Relaxed surfaces of SiCr2O8 (P-3)

Miller indices refer to the conventional cell with roughly a = 4.8 Å, c = 7.0 Å. A slab's termination, or an adsorbate's site, needn't be the most stable one. Unless it was free, the lattice is the bulk crystal's, which may come from another functional.

A (0001) slab (4 Cr, 16 O and 2 Si atoms), relaxed in r2SCAN+rVV10:
22
Lattice="4.9621 0 0 -2.481 4.2973 0 0 0 26.9651" pbc="T T F"
O 2.481 1.432 7.146
Cr 2.481 1.432 8.7
O 1.406 0.274 9.245
O 4.022 1.08 9.245
O 2.015 2.943 9.245
Si 0 0 10.277
O 0.457 1.357 11.309
O -1.534 3.223 11.309
O 1.078 4.015 11.309
Cr 0 2.865 11.86
O 0 2.865 13.421
O 2.481 1.432 13.544
Cr 2.481 1.432 15.105
O 1.403 0.283 15.656
O 4.016 1.074 15.656
O 2.024 2.941 15.656
Si 0 0 16.688
O 0.466 1.354 17.72
O -1.541 3.217 17.72
O 1.075 4.023 17.72
Cr 0 2.865 18.265
O 0 2.865 19.819
